Relaxed crystal structures

HfTiO4 (P21/c), relaxed in r2SCAN:
{"group": "P2_1/c", "cell": {"a": 5.612, "b": 4.735, "c": 5.628, "beta": 113.21}, "sites": [["Ti", "2a", 0, 0, 0], ["Hf", "2d", 0.5, 0, 0.5], ["O", "4e", 0.1399, 0.2963, 0.8337], ["O", "4e", 0.6626, 0.3183, 0.3626]]}

HfTiO4 (Pbcn), relaxed in r2SCAN:
{"group": "Pbcn", "cell": {"a": 4.72, "b": 5.623, "c": 10.23}, "sites": [["Ti", "4a", 0, 0, 0], ["Hf", "4c", 0, 0.3181, 0.25], ["O", "8d", 0.2302, 0.2571, 0.0783], ["O", "8d", 0.7897, 0.0255, 0.1608]]}

HfTiO4 (Pbcn), relaxed in r2SCAN:
{"group": "Pbcn", "cell": {"a": 4.703, "b": 5.741, "c": 10.177}, "sites": [["Hf", "4a", 0, 0, 0], ["Ti", "4c", 0, 0.3403, 0.25], ["O", "8d", 0.2037, 0.2801, 0.0868], ["O", "8d", 0.7638, 0.0341, 0.1732]]}

HfTiO4 (P21), relaxed in r2SCAN:
{"group": "P2_1", "cell": {"a": 4.966, "b": 5.036, "c": 5.148, "beta": 99.37}, "sites": [["Hf", "2a", 0.2199, 0.045, 0.0416], ["Ti", "2a", 0.7743, 0.9502, 0.4632], ["O", "2a", 0.058, 0.7403, 0.2845], ["O", "2a", 0.9489, 0.2594, 0.2354], ["O", "2a", 0.4408, 0.1891, 0.4148], ["O", "2a", 0.5851, 0.8533, 0.104]]}

HfTiO4 (Pca21), relaxed in r2SCAN:
{"group": "Pca2_1", "cell": {"a": 5.291, "b": 9.805, "c": 5.167}, "sites": [["Ti", "4a", 0.076, 0.8833, 0.85], ["Hf", "4a", 0.9519, 0.6153, 0.1445], ["O", "4a", 0.123, 0.9879, 0.5237], ["O", "4a", 0.1598, 0.7831, 0.1649], ["O", "4a", 0.8501, 0.7295, 0.8084], ["O", "4a", 0.2436, 0.5228, 0.9005]]}

HfTiO4 (Pca21), relaxed in r2SCAN:
{"group": "Pca2_1", "cell": {"a": 5.392, "b": 19.157, "c": 5.01}, "sites": [["Ti", "4a", 0.9212, 0.0592, 0.3547], ["Ti", "4a", 0.0711, 0.1783, 0.85], ["Hf", "4a", 0.9666, 0.3, 0.4063], ["Hf", "4a", 0.0302, 0.4377, 0.9094], ["O", "4a", 0.87, 0.0053, 0.6851], ["O", "4a", 0.8727, 0.1127, 0.0264], ["O", "4a", 0.1235, 0.1264, 0.5145], ["O", "4a", 0.1847, 0.2414, 0.1329], ["O", "4a", 0.8385, 0.2401, 0.7254], ["O", "4a", 0.6486, 0.3558, 0.5742], ["O", "4a", 0.3541, 0.3821, 0.0713], ["O", "4a", 0.7871, 0.4933, 0.6647]]}
